Relaxed structures from a DFT study of these cases:
- trichloro(cyclopentadienyl)hafnium adsorbed on a full inhibitor layer of (dimethylamino)trimethylsilane (bound by SiMe3(NMe2) + H* → SiC3H9* + C2H7N; 2.8 per nm²) on amorphous SiO2 with 4.1 OH per nm²
- the reaction O-[C3H9Si]* + HfCpCl3 → O-Hf(C5H5)Cl2* + [C3H9Si]Cl (HfCpCl3 = trichloro(cyclopentadienyl)hafnium) at a full inhibitor layer of (dimethylamino)trimethylsilane (bound by SiMe3(NMe2) + H* → SiC3H9* + C2H7N; 2.8 per nm²) on amorphous SiO2 with 4.1 OH per nm²
- the reaction O-H* + HfCpCl3 → O-Hf(C5H5)Cl2* + HCl (HfCpCl3 = trichloro(cyclopentadienyl)hafnium) at a full inhibitor layer of (dimethylamino)trimethylsilane (bound by SiMe3(NMe2) + H* → SiC3H9* + C2H7N; 2.8 per nm²) on amorphous SiO2 with 4.1 OH per nm²
- the reaction O-H* + HfCpCl3 → O-HfCl3* + CpH (HfCpCl3 = trichloro(cyclopentadienyl)hafnium) at a full inhibitor layer of (dimethylamino)trimethylsilane (bound by SiMe3(NMe2) + H* → SiC3H9* + C2H7N; 2.8 per nm²) on amorphous SiO2 with 4.1 OH per nm²
- trichloro(cyclopentadienyl)hafnium adsorbed on a full inhibitor layer of (dimethylamino)trimethylsilane (bound by SiMe3(NMe2) + H* → SiC3H9* + C2H7N; 2.8 per nm²), less one molecule per cell, on amorphous SiO2 with 4.1 OH per nm²
- the reaction O-H* + HfCpCl3 → O-Hf(C5H5)Cl2* + HCl (HfCpCl3 = trichloro(cyclopentadienyl)hafnium) at a full inhibitor layer of (dimethylamino)trimethylsilane (bound by SiMe3(NMe2) + H* → SiC3H9* + C2H7N; 2.8 per nm²), less one molecule per cell, on amorphous SiO2 with 4.1 OH per nm²
- the reaction O-H* + HfCpCl3 → O-HfCl3* + CpH (HfCpCl3 = trichloro(cyclopentadienyl)hafnium) at a full inhibitor layer of (dimethylamino)trimethylsilane (bound by SiMe3(NMe2) + H* → SiC3H9* + C2H7N; 2.8 per nm²), less one molecule per cell, on amorphous SiO2 with 4.1 OH per nm²
- the reaction O-[C3H9Si]* + HfCpCl3 → O-Hf(C5H5)Cl2* + [C3H9Si]Cl (HfCpCl3 = trichloro(cyclopentadienyl)hafnium) at a full inhibitor layer of (dimethylamino)trimethylsilane (bound by SiMe3(NMe2) + H* → SiC3H9* + C2H7N; 2.8 per nm²), less one molecule per cell, on amorphous SiO2 with 4.1 OH per nm²

They can include metastable forms and reference structures, such as a clean host or a free molecule. Learned potentials proposed many of the starting structures, and made any amorphous part.

A slab (C17Cl3H49HfO60Si33), relaxed in r2SCAN+rVV10 with the first 34 atoms held:
163
Lattice="12.0481 0 0 -0.1842 12.0409 0 0 0 32.5" pbc="T T F"
H 6.495 8.504 6
H 1.397 2.37 6.221
H 5.891 4.253 6.189
H 11.44 11.547 6.236
O 0.269 11.591 6.618
O 0.771 2.226 6.933
O 8.161 3.645 7.092
H 10.633 4.226 7.212
Si 6.606 3.958 7.436
Si 6.571 8.685 7.449
Si 0.771 0.764 7.654
O 7.192 10.182 7.744
H 2.94 4.14 7.884
Si 9.444 3.98 8.027
O 5.941 2.668 8.148
O 7.549 7.546 8.092
O 5.076 8.57 8.086
O 2.237 0.405 8.21
O 6.488 5.182 8.481
O 9.145 0.083 8.704
O 11.695 0.874 8.784
O 9.067 5.368 8.81
O 3.884 10.753 8.875
O 9.703 2.679 8.951
Si 7.654 6.183 8.968
Si 7.948 10.878 9.001
Si 3.326 0.06 9.347
Si 10.2 1.178 9.301
Si 4.285 9.267 9.312
O 8.806 9.659 9.647
O 2.968 8.441 9.835
O 6.863 11.426 10.101
O 5.329 9.28 10.562
O 2.308 11.819 10.685
Si 3.001 4.314 9.327
O 3.012 5.903 9.51
O 4.473 1.16 9.662
Si 5.355 2.518 9.666
O 4.354 3.735 9.991
O 1.753 3.639 10.111
O 7.316 6.454 10.524
Si 2.828 7.044 10.607
O 6.511 2.639 10.814
O 10.332 1.091 10.901
Si 9.194 9.469 11.21
O 1.369 6.836 11.302
O 10.676 10.021 11.431
O 11.697 3.296 11.547
Si 1.257 3.358 11.626
O 4.092 7.072 11.639
O 9.045 3.168 11.719
O 9.018 7.96 11.736
Si 7.114 11.472 11.721
Si 10.445 2.351 11.928
Si 4.976 8.421 11.937
Si 7.619 2.443 11.982
Si 7.683 7.064 11.971
Si 1.947 0.354 12.077
O 7.927 0.865 12.056
O 8.193 10.356 12.102
O 1.948 1.981 12.152
O 0.239 11.943 12.219
O 6.409 7.937 12.521
O 1.662 4.618 12.605
Si 11.447 10.661 12.688
Si 1.123 6.151 12.761
O 5.922 11.255 12.797
O 4.011 9.331 12.87
O 8.038 5.915 13.037
H 3.789 3.696 13.098
O 0.444 9.481 13.068
O 2.633 11.677 13.232
O 10.741 1.794 13.405
O 11.693 6.113 13.44
O 7.215 2.814 13.51
H 4.271 2.063 13.607
O 1.888 7.212 13.748
C 4.212 3.107 13.911
Si 3.315 10.369 13.907
O 10.455 11.213 13.858
H 5.221 3.477 14.071
Si 1.13 8.59 14.224
O 9.503 4.218 14.428
Si 5.905 11.324 14.448
Si 10.361 0.666 14.5
Si 8.647 5.601 14.504
Si 7.464 1.878 14.829
H 0.872 3.587 14.81
O 2.275 9.532 14.838
O 6.271 0.81 14.895
O 8.812 0.981 14.866
H 1.371 1.898 14.893
Si 11.279 6.662 14.944
O 4.407 10.946 14.91
O 9.668 6.791 14.968
H 9.938 3.95 15.25
H 5.827 7.37 15.18
O -0.102 8.139 15.168
O 6.873 10.3 15.223
H 2.975 5.828 15.333
C 1.466 2.869 15.378
Si 3.243 3.38 15.457
H 4.339 8.267 15.548
O 7.46 5.539 15.61
H 7.1 4.644 15.706
H 1.728 11.837 15.738
O 11.24 0.83 15.826
H 4.584 5.373 15.84
C 5.313 7.966 15.934
C 3.527 5.136 15.973
O 7.328 2.825 16.139
O 11.871 5.76 16.147
H 1.013 2.786 16.366
H 10.84 9.781 16.437
Si 6.333 9.393 16.538
H 5.128 7.311 16.79
H 8.488 8.186 16.795
C 1.465 11.731 16.789
H 2.316 7.498 16.9
Cl 4.115 2.215 16.979
H 3.256 5.34 17.008
H 1.775 10.733 17.104
Si 11.706 12.024 17.105
H 9.641 10.782 17.249
H 2.251 0.413 17.339
C 10.691 10.484 17.257
H 1.037 8.572 17.47
C 7.791 8.707 17.453
H 4.235 10.234 17.548
H 5.445 11.506 17.547
Cl 10.104 3.476 17.576
Si 0.29 6.224 17.697
C 1.535 7.618 17.652
C 5.297 10.435 17.699
H 5.43 4.728 17.834
Hf 7.878 2.872 18.005
H 1.645 4.128 17.997
H 8.334 9.464 18.016
H 10.373 7.687 18.085
H 7.398 7.99 18.179
H 10.882 9.965 18.199
H 7.781 5.941 18.273
C 6.138 4.482 18.61
C 1.023 4.775 18.615
C 10.832 6.841 18.6
H 2.03 7.682 18.625
Cl 8.004 0.633 18.676
C 11.805 0.913 18.716
H 0.276 1.872 18.67
H 10.082 6.056 18.694
H 5.548 10.216 18.74
C 7.372 5.128 18.854
H 10.795 1.074 19.088
H 0.249 4.157 19.069
H 0.29 0.294 19.446
H 1.656 5.159 19.42
C 6.011 3.417 19.538
H 5.191 2.717 19.587
H 11.105 7.177 19.605
C 8.001 4.47 19.942
H 8.972 4.712 20.347
C 7.16 3.42 20.365
H 7.373 2.71 21.149

A slab (C14Cl2H40HfO60Si32), relaxed in r2SCAN+rVV10 with the first 34 atoms held:
149
Lattice="12.0481 0 0 -0.1842 12.0409 0 0 0 32.5" pbc="T T F"
H 6.495 8.504 6
H 1.397 2.37 6.221
H 5.891 4.253 6.189
H 11.44 11.547 6.236
O 0.269 11.591 6.618
O 0.771 2.226 6.933
O 8.161 3.645 7.092
H 10.633 4.226 7.212
Si 6.606 3.958 7.436
Si 6.571 8.685 7.449
Si 0.771 0.764 7.654
O 7.192 10.182 7.744
H 2.94 4.14 7.884
Si 9.444 3.98 8.027
O 5.941 2.668 8.148
O 7.549 7.546 8.092
O 5.076 8.57 8.086
O 2.237 0.405 8.21
O 6.488 5.182 8.481
O 9.145 0.083 8.704
O 11.695 0.874 8.784
O 9.067 5.368 8.81
O 3.884 10.753 8.875
O 9.703 2.679 8.951
Si 7.654 6.183 8.968
Si 7.948 10.878 9.001
Si 3.326 0.06 9.347
Si 10.2 1.178 9.301
Si 4.285 9.267 9.312
O 8.806 9.659 9.647
O 2.968 8.441 9.835
O 6.863 11.426 10.101
O 5.329 9.28 10.562
O 2.308 11.819 10.685
Si 3.012 4.307 9.327
O 3.057 5.901 9.469
O 4.475 1.157 9.662
Si 5.358 2.513 9.662
O 4.364 3.73 9.993
O 1.778 3.642 10.144
O 7.302 6.458 10.515
Si 2.863 7.027 10.578
O 6.521 2.64 10.796
O 10.336 1.097 10.902
Si 9.182 9.464 11.217
O 1.411 6.786 11.261
O 10.661 10.01 11.47
O 11.718 3.282 11.559
O 4.117 7.061 11.617
Si 1.282 3.339 11.658
O 9.009 7.951 11.737
Si 7.105 11.478 11.724
O 9.039 3.165 11.755
Si 10.449 2.354 11.931
Si 4.981 8.415 11.934
O 7.932 0.868 12.036
Si 7.604 2.441 11.983
Si 7.673 7.056 11.963
Si 1.955 0.327 12.092
O 8.171 10.348 12.105
O 1.964 1.955 12.191
O 0.255 11.892 12.243
O 6.416 7.948 12.517
O 1.689 4.585 12.649
Si 1.16 6.126 12.723
Si 11.44 10.633 12.731
O 5.91 11.302 12.811
O 4.022 9.304 12.894
O 7.983 5.883 13.013
O 0.376 9.423 13.17
O 2.637 11.624 13.234
O 11.684 6.157 13.284
O 10.753 1.792 13.406
O 7.104 2.789 13.495
O 1.919 7.18 13.719
Si 3.31 10.328 13.932
O 10.465 11.217 13.901
Si 1.141 8.517 14.266
O 9.464 4.175 14.398
Si 10.323 0.676 14.492
Si 8.622 5.573 14.468
Si 5.883 11.329 14.463
O 8.747 0.929 14.751
Si 7.433 1.864 14.807
Si 11.261 6.57 14.818
O 9.663 6.775 14.848
H 5.888 7.311 14.891
O 2.266 9.499 14.874
O 4.395 10.919 14.94
O 6.219 0.811 14.975
H 10.147 4.053 15.07
O -0.022 7.953 15.244
O 6.871 10.285 15.176
H 1.904 0.103 15.537
H 4.432 8.147 15.463
O 7.469 5.503 15.598
C 5.433 7.814 15.741
H 7.254 4.579 15.801
O 11.105 0.92 15.871
O 11.738 5.44 15.868
O 7.433 2.792 16.137
H 11.185 9.958 16.13
H 2.677 5.962 16.154
H 8.805 8.44 16.436
Si 6.452 9.219 16.412
H 5.314 7.061 16.527
C 1.738 0.367 16.583
H 4.707 3.917 16.554
H 2.06 1.402 16.713
H 2.17 7.468 16.918
Si 11.997 0.154 17.05
C 2.192 6.383 17.037
C 11.316 10.412 17.11
H 4.473 1.316 17.171
C 8.038 8.643 17.183
H 2.204 11.773 17.191
H 1.21 3.295 17.338
Si 0.501 5.647 17.326
C 4.865 3.481 17.53
H 4.34 9.989 17.468
H 10.369 10.313 17.644
H 7.873 7.72 17.745
H 0.016 9.828 17.654
C 5.401 10.091 17.699
H 5.636 11.155 17.761
C 4.74 2.108 17.857
H 2.83 6.163 17.899
H 11.301 7.695 17.941
H 8.417 9.397 17.875
C 0.67 3.948 18.026
Hf 7.146 2.644 18.055
H 11.735 3.511 18.203
C 11.518 6.739 18.421
Cl 8.029 0.541 18.578
C 11.646 0.881 18.736
H 10.775 1.536 18.727
C 5.293 4.17 18.688
H 10.566 6.262 18.664
H 5.584 9.663 18.689
H 5.517 5.225 18.753
H 1.21 3.957 18.976
Cl 8.686 4.16 18.967
H 0.441 1.448 19.129
C 5.068 1.955 19.228
H 11.427 0.07 19.435
H -0.01 6.948 19.36
C 5.415 3.226 19.741
H 5.083 1.022 19.771
H 5.746 3.44 20.746

A slab (C14Cl3H41HfO60Si32), relaxed in r2SCAN+rVV10 with the first 34 atoms held:
151
Lattice="12.0481 0 0 -0.1842 12.0409 0 0 0 30" pbc="T T F"
H 6.495 8.504 6
H 1.397 2.37 6.221
H 5.891 4.253 6.189
H 11.44 11.547 6.236
O 0.269 11.591 6.618
O 0.771 2.226 6.933
O 8.161 3.645 7.092
H 10.633 4.226 7.212
Si 6.606 3.958 7.436
Si 6.571 8.685 7.449
Si 0.771 0.764 7.654
O 7.192 10.182 7.744
H 2.94 4.14 7.884
Si 9.444 3.98 8.027
O 5.941 2.668 8.148
O 7.549 7.546 8.092
O 5.076 8.57 8.086
O 2.237 0.405 8.21
O 6.488 5.182 8.481
O 9.145 0.083 8.704
O 11.695 0.874 8.784
O 9.067 5.368 8.81
O 3.884 10.753 8.875
O 9.703 2.679 8.951
Si 7.654 6.183 8.968
Si 7.948 10.878 9.001
Si 3.326 0.06 9.346
Si 10.2 1.178 9.301
Si 4.285 9.267 9.312
O 8.806 9.659 9.647
O 2.968 8.441 9.835
O 6.863 11.426 10.101
O 5.329 9.28 10.562
O 2.308 11.819 10.685
Si 3.016 4.303 9.329
O 3.038 5.899 9.462
O 4.472 1.161 9.662
Si 5.359 2.515 9.659
O 4.378 3.741 9.991
O 1.799 3.617 10.152
O 7.289 6.455 10.515
Si 2.858 7.023 10.576
O 6.544 2.633 10.767
O 10.343 1.095 10.906
Si 9.219 9.474 11.205
O 1.413 6.779 11.274
O 10.704 10.01 11.465
O 11.743 3.277 11.561
O 4.135 7.044 11.592
O 9.05 3.18 11.743
Si 1.311 3.33 11.673
O 9.011 7.957 11.703
Si 7.121 11.468 11.72
Si 10.46 2.368 11.916
Si 7.668 7.081 11.943
Si 4.97 8.412 11.923
Si 7.61 2.457 11.969
Si 2.005 0.304 12.131
O 7.905 0.872 12.075
O 8.215 10.364 12.088
O 1.978 1.937 12.207
O 0.321 11.837 12.367
O 6.411 7.97 12.53
O 1.719 4.586 12.648
Si 1.19 6.132 12.753
Si 11.395 10.63 12.79
O 5.931 11.195 12.788
O 3.987 9.264 12.881
O 7.972 5.952 13.048
O 0.211 9.382 13.35
O 2.766 11.648 13.252
O 10.703 1.86 13.42
O 11.734 6.126 13.364
O 7.107 2.866 13.453
O 1.949 7.227 13.7
O 10.3 11.283 13.809
Si 3.362 10.308 13.955
Si 1.146 8.505 14.342
Si 5.951 11.308 14.434
Si 10.243 0.722 14.475
H 4.335 3.343 14.6
Si 8.337 6.168 14.622
H 5.177 4.894 14.732
O 9.693 7.062 14.695
O 6.129 0.836 14.803
O 8.711 1.134 14.849
Si 7.303 1.935 14.785
H 6.586 7.523 14.837
Si 11.227 6.593 14.86
O 2.253 9.551 14.873
O 4.533 10.741 14.961
H 0.656 3.281 15.053
O 7.138 10.512 15.16
H 1.892 2.035 15.296
C 4.617 4.141 15.292
O 8.733 4.808 15.396
O 7.102 6.906 15.366
O 0.108 7.831 15.392
H 3.697 4.609 15.648
H 8.059 4.173 15.719
O 11.127 0.753 15.804
C 1.175 2.685 15.806
H 10.587 4.862 16.019
O 11.377 5.422 15.965
O 7.07 2.894 16.07
H 9.299 8.6 16.345
H 1.736 3.38 16.436
H 10.003 10.217 16.414
Si 5.606 3.477 16.719
Si -0.012 1.688 16.829
Si 7.558 10.309 16.78
H 4.497 1.259 16.888
Cl 3.247 7.145 16.901
C 9.251 9.559 16.857
H 6.144 8.284 17.129
H 10.054 3.141 17.191
H 8.617 0.539 17.358
H 1.413 11.929 17.362
H 6.861 0.476 17.544
H 6.535 5.655 17.459
H 0.863 9.157 17.486
C 4.686 2.098 17.561
C 6.262 9.259 17.6
H 5.289 9.758 17.589
C 7.599 11.95 17.669
C 10.856 2.742 17.819
C 0.902 0.505 17.939
H 3.719 2.487 17.893
C 6.136 4.763 17.944
H 11.547 6.89 17.906
H 9.523 9.402 17.905
H 11.372 3.582 18.29
H 5.209 1.728 18.446
C 0.741 8.663 18.437
H 0.022 11.881 18.457
H 10.377 2.152 18.604
H 6.902 4.355 18.609
H 5.293 5.072 18.567
H 6.533 9.09 18.646
H 1.482 1.044 18.693
C 0.009 7.472 18.66
H 7.712 11.749 18.739
Hf 2.376 6.906 19.051
Cl 2.066 4.587 19.266
C 1.321 9.058 19.665
H 1.964 9.912 19.817
C 0.119 7.145 20.035
H 11.736 6.279 20.513
Cl 4.186 7.373 20.455
C 0.931 8.122 20.656
H 1.234 8.135 21.692

A slab (C14Cl3H41HfO60Si32), relaxed in r2SCAN+rVV10 with the first 34 atoms held:
151
Lattice="12.0481 0 0 -0.1842 12.0409 0 0 0 30" pbc="T T F"
H 6.495 8.504 6
H 1.397 2.37 6.221
H 5.891 4.253 6.189
H 11.44 11.547 6.236
O 0.269 11.591 6.618
O 0.771 2.226 6.933
O 8.161 3.645 7.092
H 10.633 4.226 7.212
Si 6.606 3.958 7.436
Si 6.571 8.685 7.449
Si 0.771 0.764 7.654
O 7.192 10.182 7.744
H 2.94 4.14 7.884
Si 9.444 3.98 8.027
O 5.941 2.668 8.148
O 7.549 7.546 8.092
O 5.076 8.57 8.086
O 2.237 0.405 8.21
O 6.488 5.182 8.481
O 9.145 0.083 8.704
O 11.695 0.874 8.784
O 9.067 5.368 8.81
O 3.884 10.753 8.875
O 9.703 2.679 8.951
Si 7.654 6.183 8.968
Si 7.948 10.878 9.001
Si 3.326 0.06 9.346
Si 10.2 1.178 9.301
Si 4.285 9.267 9.312
O 8.806 9.659 9.647
O 2.968 8.441 9.835
O 6.863 11.426 10.101
O 5.329 9.28 10.562
O 2.308 11.819 10.685
Si 3.016 4.304 9.329
O 3.037 5.9 9.462
O 4.472 1.161 9.662
Si 5.359 2.515 9.659
O 4.377 3.741 9.99
O 1.799 3.618 10.152
O 7.289 6.455 10.516
Si 2.858 7.023 10.577
O 6.544 2.634 10.767
O 10.343 1.096 10.906
Si 9.22 9.473 11.205
O 1.414 6.78 11.276
O 10.706 10.009 11.464
O 11.742 3.278 11.559
O 4.137 7.044 11.591
O 9.05 3.18 11.743
Si 1.31 3.331 11.672
O 9.011 7.957 11.702
Si 7.123 11.467 11.72
Si 10.46 2.368 11.916
Si 7.668 7.082 11.943
Si 4.97 8.413 11.924
Si 7.61 2.456 11.969
Si 2.005 0.304 12.131
O 7.905 0.872 12.073
O 8.218 10.365 12.087
O 1.977 1.937 12.206
O 0.322 11.835 12.367
O 6.411 7.972 12.53
O 1.718 4.586 12.648
Si 1.191 6.132 12.754
Si 11.396 10.629 12.789
O 5.934 11.193 12.79
O 3.986 9.265 12.88
O 7.97 5.953 13.05
O 0.211 9.38 13.35
O 2.767 11.65 13.252
O 10.706 1.86 13.419
O 11.735 6.126 13.365
O 7.106 2.863 13.454
O 1.951 7.227 13.702
O 10.3 11.283 13.806
Si 3.362 10.308 13.955
Si 1.146 8.505 14.344
Si 5.953 11.303 14.436
Si 10.244 0.721 14.474
H 4.368 3.357 14.578
Si 8.337 6.171 14.623
H 5.182 4.921 14.741
O 9.694 7.064 14.694
O 6.132 0.831 14.807
O 8.713 1.133 14.847
Si 7.304 1.933 14.786
Si 11.227 6.593 14.861
H 6.607 7.553 14.855
O 2.252 9.553 14.873
O 4.533 10.739 14.96
H 0.652 3.27 15.052
O 7.138 10.504 15.163
H 1.897 2.033 15.292
C 4.627 4.151 15.284
O 8.732 4.81 15.396
O 7.104 6.91 15.371
O 0.109 7.83 15.394
H 3.694 4.601 15.631
H 8.058 4.172 15.717
O 11.128 0.75 15.802
C 1.178 2.679 15.804
H 10.585 4.863 16.02
O 11.376 5.42 15.965
O 7.072 2.894 16.069
H 9.987 10.15 16.337
H 1.736 3.378 16.431
H 9.267 8.542 16.441
Si 5.608 3.484 16.715
Si -0.002 1.674 16.829
Si 7.557 10.303 16.784
H 4.493 1.269 16.882
Cl 3.235 7.144 16.918
C 9.246 9.544 16.865
H 10.063 3.116 17.207
H 6.18 8.26 17.175
H 8.616 0.537 17.344
H 1.42 11.904 17.327
H 6.862 0.469 17.549
H 6.535 5.663 17.456
H 0.83 9.13 17.516
H 5.275 9.732 17.537
C 4.684 2.107 17.555
C 6.258 9.257 17.606
C 7.604 11.946 17.666
C 10.872 2.723 17.831
C 0.918 0.477 17.918
H 3.719 2.497 17.889
C 6.135 4.771 17.942
H 11.536 6.847 17.919
H 9.556 9.478 17.912
H 11.386 3.567 18.296
H 5.208 1.735 18.439
H 0.04 11.85 18.436
C 0.713 8.628 18.463
H 10.401 2.133 18.62
H 6.898 4.365 18.612
H 5.288 5.08 18.558
H 1.509 1.004 18.673
C -0.01 7.429 18.678
H 6.494 9.14 18.667
H 7.729 11.75 18.736
Hf 2.359 6.885 19.064
Cl 2.067 4.562 19.263
C 1.284 9.023 19.695
H 1.92 9.881 19.855
C 0.099 7.096 20.051
H 11.723 6.223 20.524
Cl 4.163 7.356 20.475
C 0.901 8.076 20.679
H 1.201 8.086 21.716

A slab (C14Cl3H41HfO60Si32), relaxed in r2SCAN+rVV10 with the first 34 atoms held:
151
Lattice="12.0481 0 0 -0.1842 12.0409 0 0 0 30" pbc="T T F"
H 6.495 8.504 6
H 1.397 2.37 6.221
H 5.891 4.253 6.189
H 11.44 11.547 6.236
O 0.269 11.591 6.618
O 0.771 2.226 6.933
O 8.161 3.645 7.092
H 10.633 4.226 7.212
Si 6.606 3.958 7.436
Si 6.571 8.685 7.449
Si 0.771 0.764 7.654
O 7.192 10.182 7.744
H 2.94 4.14 7.884
Si 9.444 3.98 8.027
O 5.941 2.668 8.148
O 7.549 7.546 8.092
O 5.076 8.57 8.086
O 2.237 0.405 8.21
O 6.488 5.182 8.481
O 9.145 0.083 8.704
O 11.695 0.874 8.784
O 9.067 5.368 8.81
O 3.884 10.753 8.875
O 9.703 2.679 8.951
Si 7.654 6.183 8.968
Si 7.948 10.878 9.001
Si 3.326 0.06 9.346
Si 10.2 1.178 9.301
Si 4.285 9.267 9.312
O 8.806 9.659 9.647
O 2.968 8.441 9.835
O 6.863 11.426 10.101
O 5.329 9.28 10.562
O 2.308 11.819 10.685
Si 3.016 4.302 9.328
O 3.044 5.899 9.451
O 4.473 1.16 9.662
Si 5.358 2.515 9.658
O 4.375 3.739 9.993
O 1.797 3.619 10.151
O 7.286 6.457 10.515
Si 2.864 7.019 10.569
O 6.543 2.638 10.764
O 10.339 1.098 10.908
Si 9.216 9.475 11.208
O 1.418 6.772 11.26
O 10.699 10.013 11.48
O 11.737 3.277 11.553
O 4.142 7.038 11.583
Si 1.305 3.327 11.67
O 9.009 7.958 11.706
Si 7.117 11.469 11.721
O 9.043 3.181 11.756
Si 10.455 2.37 11.918
Si 7.666 7.08 11.944
Si 4.969 8.409 11.922
Si 7.601 2.458 11.971
Si 2.004 0.299 12.132
O 7.898 0.874 12.071
O 8.211 10.366 12.091
O 1.971 1.933 12.205
O 0.323 11.827 12.373
O 6.409 7.969 12.532
O 1.712 4.582 12.648
Si 1.187 6.13 12.737
Si 11.39 10.63 12.808
O 5.927 11.197 12.792
O 3.979 9.259 12.873
O 7.967 5.945 13.044
O 11.723 6.138 13.323
O 2.763 11.641 13.257
O 10.71 1.867 13.422
O 0.188 9.375 13.381
O 7.074 2.861 13.45
O 1.946 7.219 13.691
O 10.309 11.298 13.833
Si 3.356 10.295 13.955
Si 1.138 8.486 14.35
Si 5.946 11.301 14.439
Si 10.23 0.742 14.483
Si 8.335 6.145 14.619
H 4.294 3.374 14.731
O 9.691 7.038 14.696
O 6.108 0.828 14.818
O 8.686 1.129 14.817
Si 7.28 1.931 14.783
Si 11.225 6.56 14.835
H 5.135 4.927 14.874
H 6.594 7.512 14.87
O 2.247 9.535 14.871
O 4.53 10.722 14.96
H 1.933 1.83 15.151
O 7.139 10.507 15.158
H 0.863 3.233 15.337
C 4.597 4.156 15.432
O 8.736 4.775 15.373
O 7.103 6.871 15.379
O 0.11 7.783 15.396
H 8.066 4.143 15.715
O 11.058 0.821 15.84
H 3.689 4.613 15.832
C 1.374 2.431 15.874
H 10.558 4.793 15.895
O 11.369 5.33 15.879
O 7.074 2.888 16.073
H 9.995 10.11 16.285
H 9.266 8.511 16.43
H 2.099 2.902 16.542
Si 5.648 3.469 16.802
C 9.259 9.52 16.836
Si 7.578 10.297 16.773
H 1.295 11.334 16.832
Si 0.18 1.403 16.854
H 4.556 1.245 17.001
Cl 3.191 7.207 17.016
H 6.196 8.264 17.18
H 8.687 0.512 17.318
H 6.935 0.48 17.546
H 6.621 5.638 17.502
H 5.292 9.739 17.529
H 0.527 8.832 17.621
C 6.274 9.265 17.604
C 0.834 11.958 17.603
C 4.791 2.069 17.678
H 10.867 3.273 17.745
C 7.666 11.939 17.653
H 9.585 9.47 17.88
C 6.236 4.75 18.007
H 11.614 6.364 17.975
H 3.853 2.442 18.097
H 0.109 11.346 18.147
C 11.374 2.405 18.171
H 1.804 0.216 18.301
H 5.384 1.684 18.509
H 7.023 4.341 18.646
C 0.479 8.31 18.562
H 10.628 1.803 18.697
H 5.416 5.065 18.657
H 6.506 9.154 18.667
H 7.801 11.742 18.721
C -0.043 7.007 18.752
H 0.046 2.774 18.905
Hf 2.376 6.852 19.173
Cl 2.455 4.517 19.415
C 0.96 8.776 19.808
H 1.448 9.723 19.986
C 0.097 6.678 20.124
H 11.862 5.742 20.58
Cl 4.081 7.637 20.565
C 0.722 7.766 20.775
H 1.001 7.812 21.817

A slab (C9H36O60Si32), relaxed in r2SCAN+rVV10 with the first 34 atoms held:
137
Lattice="12.0481 0 0 -0.1842 12.0409 0 0 0 27.5" pbc="T T F"
H 6.495 8.504 6
H 1.397 2.37 6.221
H 5.891 4.253 6.189
H 11.44 11.547 6.235
O 0.269 11.591 6.618
O 0.771 2.226 6.933
O 8.161 3.645 7.092
H 10.633 4.226 7.212
Si 6.606 3.958 7.436
Si 6.571 8.685 7.449
Si 0.771 0.764 7.654
O 7.192 10.182 7.743
H 2.94 4.14 7.884
Si 9.444 3.98 8.027
O 5.941 2.668 8.148
O 7.549 7.546 8.092
O 5.076 8.57 8.086
O 2.237 0.405 8.21
O 6.488 5.182 8.481
O 9.145 0.083 8.704
O 11.695 0.874 8.784
O 9.067 5.368 8.81
O 3.884 10.753 8.875
O 9.703 2.679 8.951
Si 7.654 6.183 8.968
Si 7.948 10.878 9
Si 3.326 0.06 9.347
Si 10.2 1.178 9.301
Si 4.285 9.267 9.312
O 8.806 9.659 9.647
O 2.968 8.441 9.835
O 6.863 11.426 10.101
O 5.329 9.28 10.562
O 2.308 11.819 10.685
Si 3.012 4.303 9.329
O 3.033 5.898 9.461
O 4.471 1.161 9.661
Si 5.357 2.515 9.657
O 4.375 3.741 9.99
O 1.797 3.614 10.151
O 7.289 6.452 10.516
Si 2.858 7.022 10.576
O 6.542 2.636 10.764
O 10.341 1.098 10.906
Si 9.218 9.474 11.207
O 1.415 6.783 11.276
O 10.704 10.002 11.479
O 11.741 3.277 11.564
O 4.138 7.041 11.588
O 9.046 3.184 11.742
Si 1.309 3.329 11.673
O 9.01 7.958 11.702
Si 7.12 11.472 11.719
Si 10.455 2.37 11.917
Si 7.671 7.079 11.943
Si 4.972 8.409 11.921
Si 7.607 2.46 11.966
Si 1.997 0.298 12.13
O 7.905 0.876 12.073
O 8.212 10.366 12.087
O 1.973 1.932 12.206
O 0.311 11.834 12.367
O 6.412 7.966 12.53
O 1.722 4.586 12.645
Si 1.19 6.133 12.753
Si 11.388 10.63 12.804
O 5.925 11.208 12.784
O 3.992 9.262 12.88
O 7.985 5.953 13.049
O 2.747 11.632 13.255
O 10.69 1.865 13.422
O 7.091 2.87 13.447
O 11.736 6.131 13.36
O 0.204 9.392 13.387
O 1.953 7.225 13.703
O 10.285 11.291 13.81
Si 3.356 10.296 13.956
Si 1.142 8.495 14.361
Si 5.938 11.318 14.428
Si 10.223 0.729 14.477
H 4.272 3.531 14.632
Si 8.355 6.169 14.622
H 5.253 4.999 14.73
O 9.713 7.052 14.713
O 6.108 0.845 14.805
O 8.689 1.141 14.846
Si 7.282 1.943 14.782
H 6.643 7.57 14.83
Si 11.244 6.567 14.875
O 2.27 9.522 14.886
H 0.659 3.243 15.04
O 4.524 10.746 14.956
H 1.872 1.953 15.119
O 7.125 10.518 15.151
C 4.648 4.3 15.312
O 8.732 4.802 15.393
O 7.119 6.918 15.358
O 0.128 7.798 15.414
C 1.222 2.598 15.717
H 8.055 4.168 15.709
H 3.782 4.85 15.692
O 11.091 0.764 15.812
O 11.396 5.354 15.928
H 10.587 4.824 15.996
O 7.046 2.911 16.062
H 1.861 3.248 16.319
H 9.277 8.609 16.363
H 9.962 10.233 16.402
Si 5.618 3.559 16.714
Si 0.092 1.589 16.793
Si 7.522 10.306 16.774
H 4.383 1.407 16.869
C 9.22 9.575 16.86
H 6.183 8.233 17.127
H 1.453 11.721 17.06
H 8.519 0.556 17.358
H 10.279 3.11 17.392
H 6.764 0.442 17.545
H 6.746 5.631 17.473
H 5.233 9.687 17.467
C 4.642 2.217 17.554
C 6.221 9.231 17.562
C 1.049 0.305 17.737
C 7.52 11.943 17.67
H 3.709 2.643 17.932
C 11.103 2.637 17.935
C 6.191 4.821 17.947
H 9.504 9.435 17.907
H 0.195 11.691 18.299
H 1.742 0.765 18.447
H 5.176 1.794 18.407
H 11.684 3.43 18.408
H 5.334 5.267 18.46
H 6.434 9.12 18.629
H 10.656 2.025 18.722
H 6.828 4.359 18.705
H 7.64 11.747 18.74
